Relaxed surfaces of ScSe3MgNa (R3m)

Miller indices refer to the conventional cell with roughly a = 4.0 Å, c = 31.0 Å. A slab's termination, or an adsorbate's site, needn't be the most stable one. Unless it was free, the lattice is the bulk crystal's, which may come from another functional.

A (01-15) slab (5 Mg, 5 Na, 5 Sc and 15 Se atoms), relaxed in r2SCAN with the first 8 atoms held:
30
Lattice="4.0003 0 0 2.0002 11.9102 0 0 0 28.2625" pbc="T T F"
Mg 2 11.006 11.722
Se 4 7.085 13.51
Sc 2 5.258 13.818
Se 4 3.399 14.108
Na 2 1.161 14.187
Se 2 10.823 14.261
Mg 4 9.327 14.752
Se 2 5.406 16.54
Se 4 10.286 7.56
Na 2 4.371 7.927
Se 4 2.286 8.037
Se 4 6.731 8.124
Sc 2 8.692 8.124
Mg 2 0.807 8.484
Se 2 8.65 10.735
Sc 4 6.805 10.752
Na 4 2.714 10.857
Se 2 0.551 11.213
Se 2 4.968 11.178
Sc 4 3.596 16.708
Se 2 1.695 17.013
Na 2 11.355 17.139
Se 4 9.13 17.343
Mg 2 7.662 17.751
Sc 2 1.69 19.571
Se 4 3.545 19.643
Se 4 0.042 20.153
Mg 4 5.941 20.188
Na 4 9.792 20.207
Se 2 7.398 20.391

A (11-20) slab (6 Mg, 6 Na, 6 Sc and 18 Se atoms), relaxed in r2SCAN:
36
Lattice="6.9287 0 0 2.3096 10.417 0 0 0 24.9008" pbc="T T F"
Se 2.212 5.101 7.225
Se 4.897 1.406 7.312
Se 4.521 9.153 7.435
Na 6.886 7.098 7.459
Mg 4.24 3.793 7.751
Sc 0.139 0.138 7.968
Na 3.418 7.041 9.171
Sc 3.542 0.086 9.295
Mg 1.125 4.207 9.288
Se 5.69 5.149 9.354
Se 8.098 8.965 9.542
Se 1.317 1.644 9.652
Se 4.707 1.559 11.382
Se 2.271 5.175 11.407
Se 4.663 9.025 11.417
Mg 4.603 4.131 11.472
Na 6.901 7.075 11.526
Sc 0.074 0.097 11.621
Sc 3.538 0.097 13.28
Mg 1.138 4.131 13.429
Na 3.436 7.075 13.375
Se 1.243 1.559 13.518
Se 5.736 5.175 13.494
Se 8.127 9.025 13.484
Se 4.781 1.644 15.249
Se 4.633 8.965 15.359
Se 2.226 5.149 15.547
Sc 0.077 0.086 15.606
Mg 4.589 4.207 15.612
Na 6.882 7.041 15.729
Sc 3.603 0.138 16.933
Mg 7.705 3.793 17.15
Na 3.421 7.098 17.442
Se 7.986 9.153 17.466
Se 1.433 1.406 17.589
Se 5.676 5.101 17.676

A (01-18) slab (5 Mg, 5 Na, 5 Sc and 15 Se atoms), relaxed in r2SCAN with the first 9 atoms held:
30
Lattice="4.0003 0 0 0 13.9234 0 0 0 26.3132" pbc="T T F"
Sc 0 9.514 10.99
Se 2 11.364 11.087
Se 0 0.925 12.634
Mg 2 13.282 12.788
Na 2 3.136 13.051
Se 0 5.338 13.46
Sc 2 7.215 13.582
Se 0 9.066 13.679
Se 2 12.55 15.226
Se 0 5.726 7.293
Mg 2 4.4 7.806
Na 2 7.862 7.786
Se 0 10.004 8.267
Se 0 13.61 8.317
Sc 2 11.876 8.574
Se 2 3.144 9.974
Mg 0 1.525 10.094
Na 0 5.44 10.44
Se 2 7.657 10.866
Mg 0 10.996 15.399
Na 0 0.843 15.685
Se 2 3.06 15.89
Sc 0 4.899 16.232
Se 2 6.763 16.266
Mg 2 8.818 17.628
Se 0 10.264 17.932
Na 2 12.706 18.296
Sc 2 2.655 18.464
Se 0 0.849 18.666
Se 0 4.454 18.802

A (0001) slab (2 Mg, 2 Na, 2 Sc and 6 Se atoms), relaxed in r2SCAN with the first 6 atoms held:
12
Lattice="4.0003 0 0 0 6.9287 0 0 0 25.317" pbc="T T F"
Sc 0 2.31 10.855
Sc 2 5.774 10.855
Se 0 0 12.304
Se 2 3.464 12.304
Mg 0 0 14.867
Mg 2 3.464 14.867
Na 0 6.888 7.908
Se 2 1.179 9.339
Se 0 4.595 9.389
Se 0 4.63 15.904
Se 2 1.142 15.962
Na 0 2.361 17.424

A (0 1 -1 11) slab (10 Mg, 10 Na, 10 Sc and 30 Se atoms), relaxed in r2SCAN with the first 22 atoms held:
60
Lattice="8.0006 0 0 2.0002 16.4278 0 0 0 25.8839" pbc="T T F"
Mg 2 11.876 10.988
Mg 6 11.876 10.988
Se 4 13.448 11.083
Se 8.001 13.448 11.083
Se 4 7.572 11.203
Se 8.001 7.572 11.203
Na 2 15.565 11.844
Na 6 15.565 11.844
Se 2 1.247 12.596
Se 6 1.247 12.596
Sc 4 3.082 13.012
Sc 8.001 3.082 13.012
Mg 4 9.197 13.185
Mg 8.001 9.197 13.185
Se 2 10.769 13.28
Se 6 10.769 13.28
Se 2 4.893 13.4
Se 6 4.893 13.4
Na 4 12.886 14.04
Na 8.001 12.886 14.04
Se 2 14.996 14.792
Se 6 14.996 14.792
Na 8.001 4.955 7.577
Se 2.008 6.788 8.193
Se 5.994 6.788 8.193
Se 2.001 16.325 8.702
Se 6.001 16.295 8.688
Sc 4.001 8.564 8.833
Sc 8.001 8.575 8.853
Se 2.009 10.332 8.926
Se 5.992 10.332 8.926
Mg 3.994 14.929 9.06
Mg 8.007 14.93 9.059
Na 2.041 1.837 9.706
Na 5.961 1.836 9.706
Se 8.001 3.942 10.32
Se 4.001 3.95 10.386
Sc 2.019 5.767 10.717
Sc 5.982 5.767 10.718
Sc 1.994 0.337 15.343
Sc 6.004 0.338 15.344
Mg 1.966 6.532 15.419
Mg 6.037 6.532 15.419
Se 4.002 8.102 15.548
Se 8.002 8.123 15.513
Se 3.998 2.152 15.577
Se 7.998 2.192 15.592
Na 1.958 10.428 16.227
Na 6.04 10.428 16.226
Se 4 12.364 17.117
Se 8 12.388 17.105
Mg 4.003 3.954 17.23
Sc 2.002 14.188 17.245
Sc 5.999 14.189 17.243
Mg 8.002 4.015 17.26
Se 2.019 5.338 17.777
Se 5.985 5.339 17.779
Se 3.999 15.938 17.822
Se 8.002 15.94 17.824
Na 4.001 7.304 18.302
